Relaxed structures from a DFT study of interstitial H near the interface of SiO2 on 4H-SiC(1-100)

They can include metastable forms and reference structures, such as a clean host or a free molecule. Learned potentials proposed many of the starting structures, and made any amorphous part.

A periodic cell (C80H5O69Si112, charge -1), relaxed in HSE06:
266
Lattice="12.3112 0 0 0 10.0772 0 -0.1149 0.7693 25.09" pbc="T T T"
Si 7.625 5.18 0.205
Si 4.523 5.298 0.188
C 7.767 7.087 0.21
C 1.489 7.204 0.247
C 4.608 7.212 0.166
H 3.037 10.052 0.189
Si 1.477 5.314 0.337
Si 10.748 5.163 0.382
C 10.744 7.055 0.382
Si 3.026 2.808 1.143
C 6.072 4.598 1.068
Si 3.057 7.785 1.14
Si 6.167 7.79 1.067
Si 6.095 2.713 1.157
Si 9.185 2.717 1.25
Si 12.295 2.669 1.179
C 9.151 4.562 1.154
C 12.3 4.557 1.199
C 3.033 4.701 1.204
Si 9.215 7.777 1.213
Si 12.281 7.781 1.197
C 3.044 9.653 1.212
C 6.168 9.675 1.179
C 9.192 9.674 1.202
C 12.236 9.66 1.212
Si 4.593 0.226 2.039
C 1.529 2.11 2.047
C 4.55 2.126 2.02
Si 1.5 0.217 2.058
Si 7.664 0.213 2.109
Si 10.724 0.209 2.115
C 7.632 2.109 2.084
C 10.744 2.103 2.09
Si 6.108 5.243 2.89
Si 9.178 5.238 2.936
C 6.148 7.142 2.865
C 3.052 7.166 2.928
Si 12.281 5.227 2.968
Si 3.043 5.279 2.966
C 9.207 7.134 2.963
C 12.284 7.127 2.956
Si 1.511 2.735 3.829
Si 4.569 2.738 3.812
Si 7.649 2.734 3.844
Si 10.74 2.731 3.85
C 4.583 4.629 3.819
C 7.641 4.623 3.816
C 10.725 4.619 3.832
Si 1.511 7.775 3.837
Si 4.601 7.78 3.794
Si 7.663 7.763 3.825
C 1.498 9.663 3.833
C 4.593 9.669 3.816
C 1.509 4.625 3.856
Si 10.746 7.759 3.851
C 10.735 9.648 3.867
C 7.667 9.652 3.86
Si 3.045 0.215 4.71
Si 6.122 0.218 4.72
Si 9.202 0.212 4.747
Si 12.279 0.214 4.735
C 3.041 2.111 4.707
C 6.109 2.111 4.699
C 9.198 2.11 4.726
C 12.281 2.111 4.718
Si 1.5 5.259 5.63
Si 4.584 5.26 5.598
Si 7.654 5.258 5.602
Si 10.73 5.257 5.613
C 10.741 7.147 5.62
C 1.506 7.153 5.616
C 4.592 7.156 5.579
C 7.663 7.15 5.598
Si 3.036 2.74 6.48
Si 6.119 2.739 6.469
Si 9.205 2.74 6.503
Si 12.273 2.74 6.492
C 3.045 4.631 6.502
C 6.115 4.627 6.476
C 9.198 4.63 6.495
C 12.262 4.63 6.508
Si 3.052 7.776 6.491
Si 6.128 7.78 6.481
Si 9.201 7.778 6.503
Si 12.274 7.775 6.515
C 3.041 9.665 6.484
C 6.127 9.668 6.486
C 9.209 9.666 6.511
C 12.276 9.663 6.504
C 4.579 2.116 7.327
Si 7.667 0.226 7.38
C 1.491 2.114 7.363
C 7.658 2.119 7.353
C 10.75 2.123 7.394
Si 1.501 10.297 7.384
Si 4.583 10.299 7.36
Si 10.747 10.302 7.407
C 6.135 7.156 8.244
Si 3.045 5.261 8.292
Si 6.117 5.263 8.252
Si 9.197 5.266 8.283
Si 12.25 5.262 8.296
C 3.05 7.156 8.272
C 9.201 7.159 8.274
C 12.264 7.154 8.294
Si 1.481 2.733 9.137
Si 4.585 2.75 9.084
Si 7.659 2.754 9.128
C 7.65 4.644 9.12
Si 4.612 7.776 9.14
C 4.592 9.659 9.118
C 7.675 9.674 9.144
Si 10.748 2.751 9.188
C 1.478 4.625 9.154
C 4.595 4.639 9.167
C 10.718 4.645 9.223
Si 1.503 7.779 9.162
Si 7.663 7.79 9.156
Si 10.721 7.785 9.194
C 1.494 9.666 9.159
C 10.752 9.672 9.18
C 3.045 2.086 9.914
C 6.098 2.123 9.941
C 9.201 2.118 9.99
Si 3.056 10.268 10.009
Si 6.126 10.333 9.984
Si 9.212 10.323 10.05
C -0.019 2.132 10.112
Si -0.03 10.305 10.095
Si 1.468 5.268 10.926
Si 7.623 5.269 10.897
C 1.504 7.16 10.937
C 4.657 7.167 10.919
C 7.656 7.188 10.938
Si 4.649 5.257 10.99
Si 10.692 5.285 11.046
C 10.689 7.19 10.998
Si 3.03 2.733 11.62
Si 6.086 2.724 11.715
C 3.02 4.623 11.736
C 6.144 9.785 11.746
Si 9.168 2.71 11.773
C 9.11 4.582 11.81
Si 3.104 7.735 11.768
Si -0.05 7.794 11.815
Si 6.157 7.921 11.787
C 3.074 9.607 11.782
C 9.206 9.764 11.842
Si -0.024 2.776 11.938
C 6.176 4.575 11.852
C 12.253 4.676 11.934
Si 9.145 7.887 11.862
C -0.025 9.658 11.889
C 4.51 2.14 12.58
C 7.603 2.267 12.617
Si 4.589 10.341 12.637
Si 7.645 0.445 12.68
C 1.612 2.071 12.673
C 10.714 2.117 12.704
Si 1.572 10.234 12.699
Si 10.752 10.326 12.801
O 8.719 4.777 13.198
O 3.29 6.948 13.21
O 12.204 7.121 13.31
Si 2.979 5.36 13.441
O 6.3 7.729 13.443
O 8.906 7.596 13.477
Si 7.175 4.164 13.573
Si 0.066 5.529 13.623
H 10.625 2.523 13.72
O 2.135 2.554 13.944
H 4.625 9.876 14.036
Si 3.786 2.805 14.139
H 6.234 6.35 14.106
O 1.554 5.285 14.178
O 1.747 9.62 14.19
O 7.645 9.845 14.171
O 3.988 4.438 14.323
Si 7.646 8.232 14.306
O 10.83 9.825 14.371
O 6.72 5.608 14.513
O 11.404 5.105 14.839
O 6.614 3.47 14.952
O 4.197 2.085 15.49
Si 1.803 8.887 15.635
O 2.79 7.594 15.748
O 7.601 7.92 15.876
Si 11.189 9.364 15.893
Si 6.215 4.793 16.026
O 0.252 8.491 15.954
O 5.111 6.147 16.284
O 11.079 3.045 16.414
Si 11.395 4.636 16.388
O 9.955 8.607 16.597
Si 4.078 7.281 16.741
O 2.383 9.994 16.674
O 11.489 0.554 16.834
O 7.609 5.077 16.819
Si 4.289 2.74 16.971
O 4.698 8.808 16.996
O 5.504 3.748 17.133
O 0.529 4.837 17.126
O 2.992 3.686 17.193
O 10.236 5.378 17.209
Si 8.473 8.31 17.2
Si 11.692 1.985 17.469
Si 3.709 9.973 17.617
O 0.924 2.333 17.777
O 4.32 1.377 17.869
Si 1.564 3.821 17.874
Si 8.745 5.419 17.855
O 7.778 9.592 17.966
O 3.382 6.906 18.179
O 8.54 7.02 18.212
O 10.989 2.142 18.91
O 8.693 4.312 19.069
O 3.266 9.434 19.082
O 1.787 4.28 19.407
Si 3.378 7.868 19.477
Si 7.989 10.165 19.494
O 9.56 9.752 19.638
O 7.841 1.74 19.793
O 4.81 7.66 20.186
Si 8.482 3.233 20.275
O 2.08 7.538 20.371
O 11.706 8.174 20.353
Si 11.23 2.174 20.509
O 6.979 9.278 20.461
Si 10.662 9.37 20.746
Si 1.17 4.326 20.89
O 11.488 0.66 21.038
O 9.851 2.817 21.045
O 0.138 3.09 21.032
Si 0.63 7.34 21.04
O 0.376 5.737 21.074
Si 6.091 8.035 21.076
O 6.942 6.672 21.29
O 7.762 4.171 21.439
O 2.392 4.136 21.978
O 9.689 8.955 21.96
Si 7.802 5.626 22.181
O 9.242 6.407 22.384
O 0.678 7.914 22.542
O 5.477 8.359 22.533
Si 9.379 7.878 23.084
O 2.939 9.013 23.145
Si 2.722 4.522 23.512
Si 1.407 8.809 23.647
Si 4.478 8.952 23.624
O 7.321 5.459 23.738
O 0.748 10.312 23.698
O 4.072 5.434 23.773
O 4.979 10.511 23.756
O 7.648 0.92 23.889
O 10.488 0.887 23.919
O 1.444 5.437 23.934
O 8.011 8.244 23.928
H 10.687 5.509 24.064
O 10.655 8.114 24.064
Si 6.174 1.138 24.579
Si 11.978 1.054 24.585
Si 9.069 1.228 24.629
O 2.849 3.282 24.591
O -0.096 2.671 24.79
O 5.957 2.744 24.77
O 9.081 2.848 24.84

A periodic cell (C80H5O69Si112, charge -1), relaxed in HSE06:
266
Lattice="12.3112 0 0 0 10.0772 0 -0.1149 0.7693 25.09" pbc="T T T"
Si 7.616 5.181 0.207
Si 4.516 5.296 0.191
C 7.758 7.086 0.208
C 1.477 7.198 0.248
C 4.597 7.209 0.168
H 3.024 10.045 0.183
Si 1.466 5.308 0.332
Si 10.735 5.158 0.382
C 10.735 7.049 0.392
Si 3.015 2.801 1.137
C 6.062 4.593 1.063
Si 3.045 7.779 1.141
Si 6.157 7.787 1.065
Si 6.084 2.707 1.154
Si 9.172 2.711 1.247
Si 12.282 2.662 1.175
C 12.289 4.549 1.191
C 9.138 4.555 1.151
C 3.022 4.695 1.196
Si 9.203 7.772 1.215
Si 12.268 7.775 1.202
C 3.031 9.647 1.206
C 6.157 9.671 1.174
C 9.179 9.668 1.198
C 12.221 9.653 1.209
Si 4.58 0.22 2.034
C 1.517 2.103 2.038
C 4.538 2.119 2.013
Si 1.487 0.211 2.053
Si 7.651 0.207 2.107
Si 10.709 0.202 2.113
C 7.619 2.102 2.081
C 10.729 2.096 2.085
Si 6.094 5.235 2.887
Si 9.162 5.229 2.933
C 6.135 7.134 2.858
C 3.037 7.156 2.922
Si 12.265 5.217 2.963
Si 3.029 5.269 2.96
C 9.189 7.125 2.958
C 12.266 7.117 2.952
Si 1.497 2.724 3.824
Si 4.555 2.729 3.809
Si 7.634 2.724 3.844
Si 10.723 2.721 3.848
C 1.494 4.613 3.844
C 4.568 4.62 3.81
C 7.625 4.612 3.811
C 10.708 4.608 3.824
Si 10.726 7.749 3.848
Si 1.493 7.765 3.825
Si 4.588 7.772 3.788
Si 7.646 7.754 3.822
C 1.482 9.653 3.822
C 4.579 9.66 3.808
C 7.651 9.642 3.855
C 10.717 9.638 3.862
Si 3.028 0.205 4.7
Si 6.106 0.208 4.717
Si 9.184 0.201 4.747
Si 12.262 0.203 4.728
C 3.027 2.1 4.701
C 6.094 2.101 4.697
C 9.181 2.099 4.726
C 12.265 2.099 4.709
Si 1.48 5.245 5.618
Si 4.566 5.248 5.59
Si 7.634 5.246 5.597
Si 10.708 5.243 5.606
C 1.48 7.138 5.591
C 4.575 7.145 5.567
C 7.642 7.138 5.59
C 10.713 7.134 5.613
Si 3.022 2.725 6.479
Si 6.103 2.726 6.473
Si 9.184 2.724 6.508
Si 12.253 2.723 6.487
C 3.026 4.615 6.488
C 6.095 4.615 6.468
C 9.176 4.615 6.488
C 12.241 4.613 6.49
Si 3.023 7.765 6.46
Si 6.111 7.769 6.475
Si 9.174 7.765 6.503
Si 12.251 7.761 6.494
C 12.256 9.648 6.492
C 3.021 9.653 6.467
C 6.11 9.656 6.478
C 9.188 9.652 6.507
C 4.566 2.103 7.33
Si 4.563 10.289 7.347
C 1.474 2.098 7.353
C 7.638 2.106 7.366
C 10.732 2.105 7.391
Si 1.481 10.281 7.372
Si 7.648 10.289 7.384
Si 10.728 10.285 7.402
Si 6.092 5.249 8.242
C 3.008 7.14 8.22
C 6.112 7.142 8.237
Si 3.019 5.245 8.274
Si 9.173 5.249 8.275
Si 12.223 5.241 8.275
C 9.164 7.144 8.278
C 12.236 7.133 8.26
Si 1.461 2.711 9.13
Si 4.58 2.732 9.1
C 1.45 4.602 9.129
C 7.624 4.627 9.108
Si 1.47 7.762 9.123
Si 4.559 7.763 9.079
C 1.472 9.647 9.143
C 4.571 9.653 9.095
C 7.651 9.667 9.147
Si 7.641 2.732 9.156
Si 10.723 2.723 9.193
C 4.571 4.615 9.152
C 10.694 4.615 9.199
Si 7.628 7.784 9.18
Si 10.702 7.762 9.169
C 10.732 9.651 9.17
C 3.026 2.065 9.906
C 9.188 2.099 10.015
C 6.085 2.154 10.006
Si 3.038 10.249 9.993
Si 6.103 10.351 9.985
C -0.035 2.108 10.11
Si 9.194 10.304 10.059
Si 12.259 10.282 10.087
C 4.55 7.119 10.804
Si 1.425 5.245 10.893
Si 7.606 5.255 10.864
C 1.46 7.137 10.883
C 10.683 7.136 10.946
Si 4.601 5.241 10.956
Si 10.658 5.237 11.015
C 7.606 7.169 10.998
Si 3.019 2.707 11.61
C 2.975 4.59 11.702
Si 3.046 7.713 11.719
Si 5.975 7.899 11.706
C 6.086 9.734 11.697
C 9.062 4.526 11.795
Si 9.19 7.835 11.842
Si 12.24 7.762 11.778
C 3.055 9.587 11.765
C 9.222 9.683 11.829
Si 9.107 2.626 11.851
Si -0.046 2.741 11.941
Si 6.142 2.713 11.874
C 6.167 4.647 11.908
C 12.211 4.643 11.915
C -0.042 9.625 11.883
C 7.61 2.011 12.642
C 4.493 2.143 12.588
Si 4.575 10.322 12.639
Si 7.614 10.302 12.648
C 1.604 2.049 12.672
C 10.709 2.069 12.724
Si 1.56 10.217 12.67
Si 10.736 10.276 12.815
O 8.695 4.829 13.17
O 3.091 6.896 13.16
O 5.418 7.883 13.248
O 12.22 7.098 13.277
Si 2.867 5.304 13.398
O 9.262 7.52 13.461
Si 7.095 5.015 13.56
Si 0.008 5.507 13.594
H 10.626 2.468 13.743
H 5.066 7.101 13.662
O 2.124 2.495 13.966
O 7.535 9.368 14.021
Si 3.764 2.81 14.129
H 4.582 9.991 14.071
O 1.47 5.184 14.18
O 7.091 6.521 14.177
O 1.761 9.642 14.176
O 3.913 4.453 14.297
Si 7.976 7.86 14.418
O 10.822 9.775 14.405
O 11.345 5.144 14.835
O 6.517 4.265 14.886
O 4.287 2.183 15.501
Si 1.863 8.924 15.608
O 2.893 7.655 15.719
Si 11.323 9.423 15.914
O 8.045 7.901 16.019
O 0.339 8.477 15.954
Si 6.188 4.943 16.334
O 5.176 6.253 16.33
Si 11.416 4.716 16.389
O 11.11 3.132 16.483
O 11.783 0.688 16.662
O 2.429 10.036 16.655
Si 4.114 7.392 16.775
O 10.21 8.797 16.894
Si 4.294 2.8 16.988
O 7.587 5.3 17.016
O 0.562 4.952 17.104
O 4.744 8.894 17.055
O 5.577 3.735 17.236
O 3.06 3.829 17.174
O 10.256 5.468 17.207
Si 8.718 8.403 17.382
Si 11.811 2.049 17.451
Si 3.711 10.04 17.645
O 1.015 2.472 17.794
O 4.285 1.457 17.901
Si 1.621 3.968 17.858
Si 8.839 5.538 17.978
O 7.848 9.642 18.037
O 3.406 6.973 18.184
O 8.741 7.119 18.421
O 11.084 2.04 18.889
O 8.785 4.35 19.103
O 3.248 9.489 19.098
O 1.861 4.421 19.39
Si 3.391 7.925 19.499
Si 8.026 10.217 19.565
O 9.599 9.821 19.703
O 7.873 1.791 19.838
O 4.84 7.729 20.173
Si 8.551 3.265 20.305
O 2.104 7.561 20.389
O 11.731 8.198 20.352
Si 11.31 2.164 20.485
O 7.011 9.322 20.518
Si 10.708 9.397 20.787
O 0.223 3.103 20.946
Si 1.22 4.371 20.867
O 9.942 2.836 21.017
Si 0.645 7.359 21.047
O 11.556 0.674 21.083
O 0.388 5.757 21.073
Si 6.114 8.064 21.098
O 6.949 6.684 21.282
O 7.816 4.191 21.456
O 2.424 4.162 21.964
O 9.724 8.97 21.983
Si 7.817 5.651 22.189
O 9.254 6.429 22.38
O 0.674 7.922 22.548
O 5.475 8.349 22.549
Si 9.392 7.89 23.097
O 2.933 9.01 23.145
Si 2.727 4.528 23.511
Si 4.469 8.949 23.634
O 7.321 5.473 23.734
Si 1.402 8.813 23.659
O 0.744 10.314 23.703
O 4.97 10.509 23.75
O 4.075 5.439 23.77
O 7.638 0.917 23.882
O 10.476 0.883 23.916
O 1.441 5.437 23.924
O 8.015 8.245 23.927
H 10.669 5.514 24.061
O 10.665 8.114 24.077
Si 11.965 1.05 24.587
Si 6.165 1.135 24.576
Si 9.057 1.223 24.629
O 2.845 3.282 24.58
O -0.11 2.667 24.785
O 5.949 2.742 24.764
O 9.067 2.843 24.835

A periodic cell (C80H4O69Si112), relaxed in r2SCAN:
265
Lattice="12.3112 0 0 0 10.0772 0 -0.1149 0.7693 25.09" pbc="T T T"
Si 7.629 5.187 0.196
Si 4.532 5.3 0.172
C 7.769 7.092 0.203
C 1.492 7.203 0.228
C 4.609 7.213 0.154
H 3.038 10.055 0.169
Si 1.483 5.314 0.313
Si 10.755 5.162 0.36
C 10.751 7.054 0.378
Si 6.167 7.797 1.048
Si 6.099 2.717 1.139
Si 3.032 2.808 1.127
C 6.077 4.601 1.06
C 9.158 4.564 1.14
Si 3.058 7.787 1.121
Si 9.189 2.721 1.23
Si 12.301 2.673 1.162
C -0.004 4.558 1.184
C 3.038 4.7 1.188
Si 9.219 7.783 1.196
Si 12.289 7.783 1.181
C 3.047 9.656 1.193
C 6.171 9.68 1.158
C 9.197 9.678 1.179
C 12.24 9.661 1.191
Si 1.503 0.22 2.038
Si 4.596 0.23 2.018
C 1.535 2.112 2.04
C 4.555 2.128 2.011
Si 7.668 0.215 2.087
Si 10.728 0.21 2.093
C 7.636 2.111 2.073
C 10.748 2.105 2.077
Si 6.11 5.245 2.877
Si 9.182 5.239 2.92
Si 3.047 5.279 2.948
C 6.15 7.144 2.851
C 9.21 7.136 2.948
C 12.289 7.128 2.943
C 3.053 7.167 2.913
Si 12.286 5.227 2.953
Si 1.517 2.736 3.823
Si 4.573 2.74 3.803
Si 7.652 2.735 3.832
Si 10.744 2.731 3.838
C 1.514 4.624 3.848
C 4.585 4.63 3.812
C 7.644 4.623 3.807
C 10.729 4.618 3.823
Si 1.514 7.775 3.82
Si 4.602 7.782 3.776
Si 7.664 7.764 3.807
Si 10.749 7.76 3.834
C 1.502 9.664 3.82
C 4.595 9.67 3.801
C 7.669 9.653 3.845
C 10.738 9.649 3.853
Si 3.049 0.215 4.697
Si 6.123 0.218 4.704
Si 9.204 0.21 4.731
Si 12.283 0.212 4.72
C 3.051 2.111 4.716
C 6.112 2.112 4.7
C 9.2 2.108 4.723
C 12.285 2.11 4.716
Si 1.502 5.257 5.62
Si 4.584 5.26 5.587
Si 7.653 5.258 5.589
Si 10.732 5.254 5.6
C 7.661 7.149 5.586
C 10.741 7.145 5.607
C 1.506 7.151 5.602
C 4.59 7.156 5.566
Si 3.041 2.741 6.491
Si 6.121 2.742 6.469
Si 9.206 2.737 6.497
Si 12.278 2.737 6.487
C 3.048 4.629 6.506
C 6.114 4.627 6.474
C 9.197 4.625 6.489
C 12.263 4.625 6.503
Si 3.048 7.776 6.474
Si 6.124 7.779 6.463
Si 9.201 7.774 6.485
Si 12.275 7.771 6.498
C 3.043 9.666 6.477
C 6.126 9.667 6.476
C 9.209 9.663 6.5
C 12.28 9.659 6.495
C 1.496 2.111 7.373
C 4.598 2.117 7.365
C 7.655 2.116 7.365
C 10.751 2.114 7.396
Si 1.503 10.293 7.378
Si 4.585 10.298 7.353
Si 7.667 10.297 7.366
Si 10.75 10.29 7.393
Si 6.11 5.264 8.242
C 6.123 7.154 8.231
Si 3.039 5.263 8.291
Si 9.196 5.262 8.27
Si 12.249 5.255 8.288
C 12.262 7.145 8.281
C 3.039 7.157 8.257
C 9.195 7.154 8.26
Si 1.482 2.731 9.145
Si 4.582 2.764 9.129
Si 7.666 2.752 9.136
C 7.644 4.634 9.117
Si 4.595 7.779 9.119
Si 7.652 7.785 9.134
C 4.588 9.67 9.113
C 7.667 9.672 9.133
Si 10.762 2.738 9.183
C 1.474 4.621 9.16
C 4.596 4.641 9.188
C 10.71 4.627 9.22
Si 1.495 7.775 9.154
Si 10.719 7.768 9.177
C 1.495 9.662 9.159
C 10.756 9.656 9.168
C 3.045 2.089 9.946
C 6.133 2.149 10.039
C 9.204 2.079 9.986
Si 3.054 10.268 10.015
Si 6.126 10.333 9.984
Si 9.215 10.279 10.034
C -0.018 2.122 10.125
Si -0.032 10.292 10.094
Si 1.452 5.266 10.931
Si 7.615 5.283 10.865
C 1.486 7.157 10.932
C 4.607 7.166 10.885
C 7.636 7.177 10.906
Si 4.61 5.286 10.998
Si 10.691 5.269 11.037
C 10.687 7.158 10.975
Si 3.008 2.737 11.654
Si 9.208 2.685 11.749
C 6.103 9.748 11.707
C 9.073 4.535 11.779
C 3 4.627 11.759
Si 3.078 7.742 11.769
Si 12.245 7.781 11.81
Si 6.102 7.876 11.76
C 3.067 9.612 11.791
C 9.229 9.686 11.815
Si 6.035 2.802 11.876
C 6.186 4.675 11.938
C 12.23 4.662 11.944
Si 9.144 7.818 11.853
C -0.034 9.643 11.886
Si -0.036 2.765 11.955
C 7.609 2.007 12.433
C 4.483 2.147 12.639
C 1.591 2.055 12.703
C 10.699 2.081 12.726
Si 1.557 10.215 12.713
Si 7.65 10.219 12.672
Si 4.587 10.324 12.663
Si 10.743 10.274 12.812
O 8.691 4.556 13.206
O 3.229 6.965 13.216
O 12.175 7.121 13.31
O 8.899 7.475 13.422
O 6.12 7.67 13.355
Si 2.931 5.381 13.465
Si 0.019 5.528 13.635
H 10.603 2.489 13.742
Si 7.096 4.878 13.662
O 2.098 2.521 14.005
O 7.591 9.558 14.124
H 4.637 9.868 14.062
Si 3.74 2.82 14.194
O 1.504 5.281 14.196
O 1.73 9.587 14.194
O 3.914 4.452 14.357
Si 7.503 7.809 14.357
O 10.816 9.787 14.375
O 7.255 6.132 14.633
O 6.446 3.939 14.834
O 11.341 5.103 14.834
O 4.245 2.097 15.513
Si 1.78 8.861 15.647
O 2.781 7.569 15.761
Si 11.177 9.352 15.914
O 7.54 8.033 15.988
O 0.232 8.456 15.962
Si 6.182 4.854 16.238
O 5.122 6.149 16.286
O 11.043 3.072 16.447
Si 11.366 4.662 16.398
O 9.953 8.632 16.656
O 2.357 9.985 16.672
O 11.527 0.576 16.793
Si 4.071 7.293 16.756
Si 4.265 2.729 17.009
O 7.578 5.086 16.986
O 4.679 8.817 17.006
O 0.521 4.87 17.098
O 2.999 3.728 17.163
O 5.529 3.686 17.2
O 10.223 5.44 17.211
Si 8.453 8.373 17.252
Si 11.698 1.995 17.468
Si 3.668 9.963 17.638
O 0.936 2.365 17.744
O 4.255 1.376 17.907
Si 1.561 3.859 17.85
Si 8.778 5.487 17.951
O 7.771 9.664 18.02
O 3.414 6.875 18.194
O 8.553 7.082 18.291
O 11.015 2.122 18.922
O 8.79 4.357 19.145
O 3.217 9.403 19.09
O 1.8 4.316 19.381
Si 3.394 7.843 19.5
Si 8.023 10.202 19.544
O 9.601 9.784 19.638
O 7.881 1.775 19.838
O 4.852 7.691 20.169
Si 8.545 3.247 20.327
O 11.731 8.155 20.321
O 2.115 7.473 20.403
Si 11.278 2.152 20.522
O 7.025 9.303 20.518
Si 10.702 9.362 20.734
Si 1.196 4.325 20.875
O 0.204 3.058 21.018
Si 0.637 7.314 21.037
O 11.549 10.714 21.046
O 9.914 2.808 21.087
O 0.364 5.713 21.078
Si 6.13 8.042 21.085
O 6.974 6.668 21.27
O 7.796 4.162 21.481
O 2.431 4.144 21.95
O 9.716 8.954 21.941
Si 7.826 5.632 22.185
O 9.269 6.406 22.388
O 0.663 7.908 22.532
O 5.497 8.326 22.544
Si 9.401 7.886 23.072
O 2.944 8.991 23.112
Si 2.741 4.52 23.489
Si 1.41 8.806 23.625
Si 4.481 8.942 23.608
O 7.317 5.471 23.733
O 0.765 10.316 23.678
O 4.975 10.508 23.731
O 4.091 5.434 23.757
O 7.649 0.922 23.859
O 10.496 0.891 23.888
O 1.456 5.433 23.91
O 8.025 8.258 23.906
H 10.704 5.502 24.045
O 10.68 8.135 24.05
Si 6.173 1.139 24.55
Si 11.987 1.056 24.559
Si 9.073 1.23 24.598
O 2.86 3.278 24.574
O -0.087 2.676 24.773
O 5.957 2.749 24.751
O 9.083 2.851 24.819
